Crystal record: CaZnSn (C2/m)

CaZnSn was modelled from CaZnAl (C2/m; itself a constructed crystal) by replacing Al by Sn.

How was it computed?
r2SCAN: meta-GGA DFT (our DFT code), gave the structure
HSE06: hybrid DFT (our DFT code), relaxed for itself

Computing times, on virtual CPUs of a shared AMD EPYC server
Method | k-points | One run
r2SCAN (our DFT code) | 10×10×7 | 91 s on 1 CPU
r2SCAN+SOC (our DFT code) | 10×10×7 | 87 s on 4 CPUs
HSE06 (our DFT code) | 8×8×6 | 58 s on 8 CPUs
One run is the wall time to compute the 6-atom cell from scratch, at fixed geometry with those k-points, plus any analysis of its bands, orbitals and charges, which differs between methods.

The plasma energy is the unscreened one, from the bands' slopes on the Fermi surface, which was sampled on a fine grid of its own, and not on the k-mesh. It is not the plasmon's energy, which is shifted by transitions between bands. Among metals that have been measured, Drude fits to optical data mostly come within 10% of such values for simple and noble metals. They are up to about 40% lower for transition metals and their compounds, and lower still for strongly correlated ones. The mean over directions is a root mean square. The resistivity is only the part that phonons cause in a perfect, ordered crystal, by the Boltzmann equation with harmonic phonons and no thermal expansion. In tests, half of 74 compounds measured 1.1 to 2 times r2SCAN's value, or 1.2 to 2.1 times PBEsol's, in part from their defects. A quarter measured more, carbides often several times as much, and a few about a third less than was computed. The mean over directions is the inverse of the mean conductivity, and is near a polycrystal's value. HSE06 tends to make a metal's bands too wide and its moments too large, so a GGA is often nearer to measurement.

Where are the atoms?
The crystal is monoclinic (C2/m). Its primitive cell in fractional coordinates:
a, b, c = 6.155, 6.155, 7.541 Å; α, β, γ = 129.76°, 129.76°, 44.04°
Sn 0.3277 0.3277 0.8803
Sn 0.6723 0.6723 0.1197
Ca 0.0443 0.0443 0.2936
Ca 0.9557 0.9557 0.7064
Zn 0.3534 0.3534 0.2933
Zn 0.6466 0.6466 0.7067

What does the calculation predict?
Formation energy (eV/atom): r2SCAN gives −0.506, HSE06 gives −0.465
Volume per atom (Å³): r2SCAN gives 23.96, HSE06 gives 24.44
Resistivity from phonons at 300 K (mean over directions), in μΩ cm: r2SCAN gives 49.8
Drude plasma energy (mean over directions), in eV: r2SCAN gives 3.27

It has no band gap in r2SCAN. It has none in HSE06 either. GAM in the program VASP has no result, as it relaxes the crystal to another structure.

What is known of its stability?
At 0 K, r2SCAN finds no imaginary vibration in a supercell of 108 atoms.